Relaxed surfaces of TaNbAl2Cu2 (Amm2)

Miller indices refer to the conventional cell with roughly a = 8.1 Å, b = 5.0 Å, c = 8.7 Å. A slab's termination, or an adsorbate's site, needn't be the most stable one. Unless it was free, the lattice is the bulk crystal's, which may come from another functional.

A (100) slab (8 Al, 8 Cu, 4 Nb and 4 Ta atoms), relaxed in r2SCAN with the first 8 atoms held:
24
Lattice="4.9397 0 0 2.4698 4.3182 0 0 0 29.6255" pbc="T T F"
Ta 2.47 4.296 12.989
Al 2.47 1.44 13.529
Nb 4.94 2.906 14.068
Cu 1.212 0.775 15.557
Cu 3.727 0.775 15.557
Al 2.47 3.043 15.557
Nb 4.94 2.906 17.046
Al 2.47 1.44 17.585
Al 2.47 2.939 7.36
Cu 1.232 0.76 7.544
Cu 3.708 0.76 7.544
Nb 4.94 2.916 8.889
Al 2.47 1.504 9.516
Ta 2.47 4.317 9.943
Cu 1.21 2.111 11.516
Cu 3.73 2.111 11.516
Al 4.94 4.162 11.487
Ta 2.47 4.294 18.127
Cu 1.221 2.095 19.627
Cu 3.719 2.095 19.627
Al 4.94 4.168 19.625
Ta 2.47 4.263 21.032
Al 2.47 1.422 21.82
Nb 4.94 2.864 22.033

A (100) slab (8 Al, 8 Cu, 4 Nb and 4 Ta atoms), relaxed in r2SCAN with the first 8 atoms held:
24
Lattice="4.9397 0 0 2.4698 4.3182 0 0 0 29.6289" pbc="T T F"
Nb 4.94 2.906 12.993
Al 2.47 1.44 13.531
Ta 2.47 4.296 14.072
Cu 1.213 2.101 15.557
Cu 3.726 2.101 15.557
Al 4.94 4.151 15.557
Ta 2.47 4.296 17.043
Al 2.47 1.44 17.583
Al 4.94 4.27 7.356
Cu 1.234 2.126 7.544
Cu 3.706 2.126 7.544
Ta 2.47 4.289 8.888
Al 2.47 1.381 9.518
Nb 4.94 2.891 9.94
Cu 1.208 0.767 11.517
Cu 3.731 0.767 11.517
Al 2.47 3.036 11.488
Nb 4.94 2.911 18.127
Cu 1.223 0.785 19.636
Cu 3.717 0.785 19.636
Al 2.47 3.021 19.623
Nb 4.94 2.95 21.067
Al 2.47 1.495 21.876
Ta 4.94 0.07 21.972

A (001) slab (12 Al, 12 Cu, 6 Nb and 6 Ta atoms), relaxed in r2SCAN with the first 12 atoms held:
36
Lattice="4.9397 0 0 0 8.1072 0 0 0 27.0493" pbc="T T F"
Nb 2.47 1.489 11.768
Nb 2.47 6.618 11.768
Al 0 0 11.905
Al 2.47 4.054 13.014
Ta 0 2.568 13.158
Ta 0 5.539 13.158
Cu 1.212 0 13.955
Cu 3.727 0 13.955
Al 2.47 2.028 14.62
Al 2.47 6.079 14.62
Cu 1.213 4.054 15.281
Cu 3.726 4.054 15.281
Al 2.47 0 7.441
Nb 0 1.333 7.616
Nb 0 6.774 7.616
Al 0 4.054 8.42
Ta 2.47 2.532 8.913
Ta 2.47 5.575 8.913
Cu 1.271 0 9.647
Cu 3.669 0 9.647
Al 0 2.059 10.3
Al 0 6.049 10.3
Cu 1.256 4.054 10.948
Cu 3.684 4.054 10.948
Nb 0 1.52 16.076
Nb 0 6.587 16.076
Al 2.47 0 16.193
Al 0 4.054 17.322
Ta 2.47 2.532 17.491
Ta 2.47 5.575 17.491
Cu 1.242 0 18.217
Cu 3.698 0 18.217
Al 0 1.961 18.934
Al 0 6.146 18.934
Cu 1.262 4.054 19.451
Cu 3.678 4.054 19.451

A (013) slab (20 Al, 20 Cu, 10 Nb and 10 Ta atoms), relaxed in r2SCAN with the first 16 atoms held:
60
Lattice="8.1072 0 0 0 8.5759 0 0 0 27.2603" pbc="T T F"
Al 4.054 2.177 12.244
Cu 4.054 6.429 12.349
Cu 0 0.617 12.424
Al 0 4.87 12.53
Al 2.028 1.369 13.632
Al 6.079 1.369 13.632
Ta 2.568 4.239 13.612
Ta 5.539 4.239 13.612
Cu 4.054 8.526 13.571
Cu 0 2.79 13.691
Nb 1.489 7.072 13.655
Nb 6.618 7.072 13.655
Al 4.054 6.445 14.731
Cu 4.054 2.121 14.836
Cu 0 4.885 14.912
Al 0 0.561 15.017
Cu 0 0.485 7.538
Al 0 5.094 7.552
Al 2.079 1.389 8.604
Al 6.029 1.389 8.604
Cu 0 2.849 8.602
Ta 2.453 4.24 8.829
Ta 5.655 4.24 8.829
Nb 1.464 7.089 8.793
Nb 6.643 7.089 8.793
Cu 4.054 8.555 8.769
Al 4.054 6.368 9.581
Cu 4.054 2.211 9.772
Al 0 0.635 10.042
Cu 0 4.911 9.977
Nb 1.509 2.826 11.124
Nb 6.598 2.826 11.124
Cu 4.054 4.254 11.115
Ta 2.555 8.518 11.137
Ta 5.552 8.518 11.137
Al 2.048 5.697 11.178
Al 6.059 5.697 11.178
Cu 0 7.098 11.225
Cu 4.054 4.219 16.026
Nb 1.501 2.795 16.129
Nb 6.606 2.795 16.129
Al 2.004 5.628 16.089
Al 6.103 5.628 16.089
Cu 0 7.063 16.167
Ta 2.548 8.482 16.151
Ta 5.56 8.482 16.151
Al 4.054 2.087 17.208
Cu 4.054 6.408 17.284
Cu 0 0.546 17.479
Al 0 4.946 17.689
Ta 2.601 4.215 18.436
Ta 5.507 4.215 18.436
Cu 0 2.775 18.544
Nb 1.604 7.065 18.484
Nb 6.503 7.065 18.484
Al 1.977 1.349 18.655
Al 6.13 1.349 18.655
Cu 4.054 8.465 18.655
Cu 4.054 2.301 19.707
Al 4.054 6.181 19.709

A (011) slab (12 Al, 12 Cu, 6 Nb and 6 Ta atoms), relaxed in r2SCAN with the first 12 atoms held:
36
Lattice="4.9746 0 0 0 8.1072 0 0 0 26.3162" pbc="T T F"
Cu 2.593 0 11.738
Nb 0.07 1.489 11.743
Nb 0.07 6.618 11.743
Al 1.151 4.054 12.362
Cu 3.743 4.054 12.397
Al 2.545 2.028 13.159
Al 2.545 6.079 13.159
Cu 1.344 0 13.921
Al 3.937 0 13.955
Ta 0.05 2.568 14.577
Cu 2.496 4.054 14.578
Ta 0.05 5.539 14.577
Cu 0.084 0 7.471
Nb 2.548 1.294 7.586
Nb 2.548 6.814 7.586
Al 3.568 4.054 8.039
Cu 1.212 4.054 8.145
Al 0.02 2.026 8.865
Al 0.02 6.082 8.865
Al 1.387 0 9.73
Cu 3.817 0 9.666
Ta 2.501 2.538 10.229
Ta 2.501 5.569 10.229
Cu 4.928 4.054 10.281
Cu 0.155 0 16.042
Nb 2.593 1.526 16.099
Nb 2.593 6.581 16.099
Al 3.707 4.054 16.588
Cu 1.266 4.054 16.654
Al 0.093 2.025 17.457
Al 0.093 6.082 17.457
Cu 3.877 0 18.211
Al 1.518 0 18.313
Ta 2.547 2.728 18.696
Ta 2.547 5.379 18.696
Cu 0.028 4.054 18.863

A (102) slab (12 Al, 12 Cu, 6 Nb and 6 Ta atoms), relaxed in r2SCAN with the first 15 atoms held:
36
Lattice="4.9397 0 0 2.4698 9.1855 0 0 0 25.9651" pbc="T T F"
Cu 1.213 1.47 10.893
Cu 3.726 1.47 10.893
Al 4.94 8.556 11.261
Cu 3.682 6.454 11.628
Cu 6.197 6.454 11.628
Ta 2.47 3.813 12.132
Al 4.94 2.434 12.702
Nb 2.47 8.77 12.809
Al 4.94 4.977 13.168
Ta 2.47 1.191 13.528
Al 4.94 7.52 13.63
Nb 2.47 6.142 14.209
Cu 1.257 3.5 14.704
Cu 3.683 3.5 14.704
Al 4.94 1.401 15.072
Al 2.47 6.683 7.557
Cu 3.731 4.496 7.88
Cu 6.148 4.496 7.88
Ta 4.94 1.911 8.537
Al 2.47 0.316 8.76
Nb 4.94 6.745 8.982
Al 2.47 2.916 9.336
Ta 2.47 8.384 9.692
Al 2.47 5.495 9.846
Nb 4.94 4.066 10.374
Cu 3.725 8.514 15.421
Cu 6.154 8.514 15.421
Ta 4.94 5.873 15.958
Nb 2.47 1.555 16.594
Al 2.47 4.396 16.591
Al 2.47 7.095 16.954
Ta 4.94 3.278 17.194
Al 4.94 0.515 17.604
Nb 4.94 8.166 17.861
Cu 3.74 5.531 18.38
Cu 6.139 5.531 18.38

A (113) slab (20 Al, 20 Cu, 10 Nb and 10 Ta atoms), relaxed in r2SCAN with the first 21 atoms held:
60
Lattice="8.5759 0 0 4.2678 8.4802 0 0 0 26.6951" pbc="T T F"
Ta 8.605 3.842 11.378
Al 2.899 4.353 11.555
Nb 5.771 4.861 11.735
Al 6.398 2.094 12.012
Cu 2.146 2.063 12.112
Cu 10.054 6.274 12.206
Nb 5.771 7.708 12.609
Al 11.475 8.23 12.744
Ta 4.337 0.272 12.884
Cu 8.626 1.705 13.28
Cu 7.959 5.916 13.373
Al 3.706 5.885 13.474
Ta 4.337 3.113 13.755
Al 7.207 3.624 13.933
Nb 10.08 4.132 14.113
Al 2.131 1.364 14.389
Cu 6.455 1.334 14.489
Cu 5.786 5.545 14.583
Nb 10.08 6.979 14.986
Al 7.207 7.501 15.122
Ta 4.337 8.023 15.262
Cu 10.006 7.869 7.599
Al 7.201 1.281 7.929
Nb 1.468 0.642 8.092
Ta 4.315 1.557 8.367
Al 12.17 7.281 8.597
Cu 7.904 7.424 8.639
Cu 8.604 3.097 8.673
Al 7.209 5.035 9.099
Ta 4.351 4.581 9.212
Nb 10.047 5.599 9.403
Al 2.185 2.877 9.518
Cu 6.368 2.808 9.664
Cu 5.743 6.948 9.756
Nb 9.992 8.452 10.251
Al 2.873 0.473 10.454
Ta 8.651 0.947 10.464
Cu 4.32 2.437 10.962
Cu 3.653 6.674 10.967
Al 7.959 6.574 11.08
Cu 4.36 0.977 15.641
Cu 3.664 5.221 15.764
Al 8.033 5.157 15.846
Ta 8.67 2.393 16.188
Al 2.94 2.948 16.261
Nb 5.79 3.409 16.504
Cu 2.163 0.611 16.82
Al 6.478 0.648 16.753
Cu 10.101 4.851 17.088
Nb 5.803 6.343 17.314
Al 11.538 6.772 17.562
Ta 8.619 7.28 17.56
Cu 8.687 0.273 18.121
Cu 7.887 4.565 18.132
Ta 4.279 1.65 18.33
Al 3.861 4.339 18.291
Nb 1.512 2.606 18.647
Al 7.177 2.296 18.688
Cu 6.246 0.032 19.143
Al 6.635 8.373 19.144

A (111) slab (12 Al, 12 Cu, 6 Nb and 6 Ta atoms), relaxed in r2SCAN with the first 12 atoms held:
36
Lattice="4.9746 0 0 2.4525 9.1713 0 0 0 25.6509" pbc="T T F"
Cu 3.797 5.474 11.24
Al 6.39 5.458 11.271
Al 4.998 7.623 11.515
Al 1.151 0.615 11.757
Cu 3.743 0.599 11.789
Nb 5.045 3.171 12.41
Ta 2.503 7.437 13.022
Cu 2.593 4.49 13.101
Al 2.545 2.033 13.41
Cu 4.948 8.75 13.717
Nb 5.045 5.804 13.802
Ta 5.025 0.892 14.411
Al 3.834 7.398 7.469
Cu 6.324 7.523 7.571
Al 5.055 0.453 7.807
Al 3.608 2.573 7.965
Cu 1.239 2.576 8.113
Nb 2.506 5.188 8.67
Ta 2.52 0.214 9.182
Cu 5.034 6.476 9.305
Al 4.971 4.055 9.613
Cu 4.932 1.596 9.973
Nb 2.531 7.78 10.041
Ta 2.505 2.917 10.575
Cu 1.342 3.437 15.063
Al 3.927 3.415 15.1
Al 2.561 5.621 15.279
Al 6.175 7.817 15.51
Cu 3.727 7.791 15.571
Nb 2.582 1.121 16.25
Ta 5.033 5.469 16.666
Cu 5.095 2.587 17.04
Al 0.087 0.124 17.304
Nb 2.574 3.95 17.476
Cu 2.518 6.711 17.57
Ta 5.002 7.913 17.905

A (010) slab (20 Al, 20 Cu, 10 Nb and 10 Ta atoms), relaxed in r2SCAN:
60
Lattice="8.1072 0 0 0 8.6363 0 0 0 27.2059" pbc="T T F"
Cu 4.054 6.796 7.547
Cu 0 7.667 7.544
Al 0 1.271 8.571
Al 4.054 4.494 8.576
Al 2.031 2.873 8.696
Al 6.076 2.873 8.696
Nb 1.531 5.765 8.788
Nb 6.576 5.765 8.788
Ta 2.533 8.62 8.82
Ta 5.574 8.62 8.82
Cu 4.054 2.178 9.785
Cu 0 3.562 9.795
Cu 4.054 6.5 9.934
Cu 0 7.89 9.923
Nb 1.507 1.38 11.115
Nb 6.6 1.38 11.115
Ta 2.551 4.369 11.107
Ta 5.556 4.369 11.107
Al 0 5.58 11.145
Al 4.054 0.174 11.169
Al 2.026 7.191 11.187
Al 6.081 7.191 11.187
Cu 4.054 2.246 12.308
Cu 0 3.521 12.312
Cu 4.054 6.532 12.408
Cu 0 7.858 12.407
Ta 2.574 0.033 13.603
Ta 5.533 0.033 13.603
Al 0 1.288 13.603
Al 2.028 2.879 13.603
Al 6.079 2.879 13.603
Al 4.054 4.469 13.603
Nb 1.485 5.717 13.603
Nb 6.622 5.717 13.603
Cu 4.054 6.532 14.798
Cu 0 7.858 14.799
Cu 4.054 2.246 14.898
Cu 0 3.521 14.894
Al 4.054 0.174 16.037
Al 2.026 7.191 16.019
Al 6.081 7.191 16.019
Nb 1.507 1.38 16.091
Nb 6.6 1.38 16.091
Ta 2.551 4.369 16.099
Ta 5.556 4.369 16.099
Al 0 5.58 16.061
Cu 4.054 6.5 17.272
Cu 0 7.89 17.283
Cu 4.054 2.178 17.421
Cu 0 3.562 17.411
Nb 1.531 5.765 18.418
Nb 6.576 5.765 18.418
Ta 2.533 8.62 18.386
Ta 5.574 8.62 18.386
Al 2.031 2.873 18.51
Al 6.076 2.873 18.51
Al 0 1.271 18.635
Al 4.054 4.494 18.63
Cu 4.054 6.796 19.659
Cu 0 7.667 19.662

A (211) slab (16 Al, 16 Cu, 8 Nb and 8 Ta atoms), relaxed in r2SCAN with the first 18 atoms held:
48
Lattice="4.9746 0 0 -0.0696 11.8012 0 0 0 26.2642" pbc="T T F"
Al 3.867 6.03 11.048
Cu 1.275 6.055 11.024
Nb 2.523 3.498 11.392
Cu 4.879 11.478 11.476
Al 0.023 2.099 11.973
Al 2.476 8.001 11.974
Cu 0.071 4.525 12.47
Ta 2.503 0.697 12.555
Cu 3.674 9.947 12.923
Al 1.081 9.972 12.899
Ta -0.019 7.342 13.341
Nb 2.523 5.544 13.556
Al 1.415 2.914 13.993
Cu 3.797 2.939 13.97
Nb 0.07 0.382 14.338
Cu 2.426 8.362 14.421
Al 0.023 4.885 14.92
Al 2.476 10.785 14.919
Ta 4.944 1.856 7.735
Nb 2.548 0.041 7.841
Al 1.333 9.151 7.975
Cu 3.782 9.228 8.14
Cu 2.471 2.775 8.412
Nb -0.008 6.708 8.605
Al 2.452 5.145 8.946
Al -0.016 11.172 8.967
Cu 2.497 7.608 9.452
Ta 0 3.812 9.635
Cu 1.24 1.301 10.023
Al 3.597 1.31 10.014
Ta 2.432 10.483 10.317
Nb 0.012 8.608 10.577
Cu 2.595 1.41 15.397
Ta -0.019 9.405 15.537
Al 3.651 6.887 15.809
Cu 1.22 6.842 15.857
Ta 2.489 4.282 16.235
Nb 0.046 2.48 16.596
Cu 1.285 11.642 16.897
Al 3.836 11.648 16.969
Nb 2.53 8.994 17.255
Cu -0.009 5.294 17.397
Al 2.469 1.843 17.801
Al 0.064 7.646 17.985
Ta 2.518 6.233 18.205
Cu 0.099 9.979 18.171
Cu 3.646 3.767 18.711
Al 1.17 3.826 18.861

A (302) slab (20 Al, 20 Cu, 10 Nb and 10 Ta atoms), relaxed in r2SCAN with the first 24 atoms held:
60
Lattice="4.9397 0 0 2.4698 15.2822 0 0 0 25.8101" pbc="T T F"
Ta 2.47 9.6 10.849
Cu 1.213 6.951 10.944
Cu 3.726 6.951 10.944
Ta 4.94 4.363 11.077
Al 4.94 11.126 11.166
Nb 2.47 2.613 11.254
Cu 1.257 0.016 11.386
Cu 3.682 0.016 11.386
Nb 2.47 12.655 11.488
Al 4.94 8.689 12.032
Al 2.47 5.316 12.31
Al 4.94 1.939 12.589
Ta 4.94 13.26 13.14
Cu 3.683 10.612 13.235
Cu 6.196 10.612 13.235
Ta 2.47 8.024 13.367
Nb 4.94 6.273 13.545
Al 2.47 14.786 13.457
Cu 1.212 3.677 13.676
Cu 3.727 3.677 13.676
Nb 2.47 1.033 13.778
Al 2.47 12.35 14.322
Al 4.94 8.976 14.601
Al 2.47 5.599 14.88
Al 4.94 1.335 7.548
Al 4.94 13.505 7.765
Al 2.47 9.903 8.057
Cu 1.221 3.255 8.662
Cu 3.719 3.255 8.662
Ta 4.94 5.925 8.785
Al 2.47 7.48 8.813
Ta 2.47 0.737 8.877
Cu 3.699 11.691 9.042
Cu 6.18 11.691 9.042
Nb 2.47 14.282 9.006
Nb 4.94 8.977 9.209
Al 2.47 5.026 9.711
Al 4.94 1.652 10.065
Al 4.94 13.555 10.318
Ta 4.94 1.591 15.432
Cu 3.737 14.287 15.496
Cu 6.143 14.287 15.496
Al 2.47 3.155 15.696
Ta 4.94 11.743 15.729
Nb 2.47 9.877 15.867
Cu 1.245 7.31 15.962
Cu 3.695 7.31 15.962
Nb 4.94 4.678 16.117
Al 2.47 0.748 16.741
Al 2.47 12.713 16.983
Al 4.94 9.15 17.234
Ta 2.47 5.352 17.62
Ta 4.94 0.115 17.714
Cu 1.207 2.753 17.732
Cu 3.732 2.753 17.732
Nb 4.94 13.54 17.972
Al 4.94 6.641 18.146
Nb 2.47 8.273 18.2
Cu 3.703 10.981 18.153
Cu 6.177 10.981 18.153

A (110) slab (20 Al, 20 Cu, 10 Nb and 10 Ta atoms), relaxed in r2SCAN with the first 22 atoms held:
60
Lattice="8.6363 0 0 0 9.4935 0 0 0 24.6729" pbc="T T F"
Al 5.594 3.855 10.895
Al 4.485 8.602 10.895
Nb 1.412 2.584 11.67
Ta 0.022 7.333 11.668
Cu 3.543 4.486 11.931
Al 2.879 6.872 11.949
Cu 6.535 9.233 11.932
Al 7.197 2.124 11.95
Cu 7.862 4.51 11.969
Cu 2.217 9.256 11.968
Ta 4.341 1.662 12.232
Nb 5.73 6.412 12.23
Al 0.167 0.394 13.005
Al 1.275 5.14 13.005
Nb 5.73 3.869 13.779
Ta 4.341 8.619 13.777
Cu 2.217 1.025 14.041
Cu 7.862 5.771 14.04
Cu 6.535 1.047 14.078
Al 2.879 3.409 14.06
Cu 3.543 5.795 14.078
Al 7.197 8.157 14.059
Nb 1.507 0.024 7.621
Cu 3.651 1.874 7.746
Al 3.056 4.408 7.719
Ta 8.6 4.761 7.685
Al 6.992 9.163 7.727
Cu 7.834 1.955 7.77
Cu 6.414 6.634 7.756
Cu 2.276 6.692 7.774
Nb 5.864 3.839 8.098
Ta 4.193 8.558 8.122
Al 1.332 2.602 8.702
Al 0.119 7.367 8.675
Nb 5.697 1.324 9.562
Ta 4.381 6.071 9.57
Cu 7.899 3.172 9.845
Cu 2.172 7.916 9.848
Al 2.866 0.855 9.89
Cu 3.539 3.233 9.858
Al 7.201 5.613 9.891
Cu 6.551 7.981 9.868
Ta 0.04 0.361 10.028
Nb 1.391 5.117 10.036
Ta 0.058 2.925 14.268
Nb 1.385 7.68 14.267
Al 4.476 1.669 15.148
Al 5.611 6.434 15.149
Ta 8.62 0.342 15.805
Nb 1.442 5.071 15.843
Al 2.814 9.389 16.141
Cu 6.575 2.282 16.182
Cu 2.285 2.36 16.218
Ta 4.271 4.28 16.244
Al 7.265 4.649 16.155
Cu 3.514 7.008 16.199
Cu 7.817 7.116 16.211
Nb 5.805 9.023 16.301
Al 0.147 2.783 17.088
Al 1.306 7.543 17.094
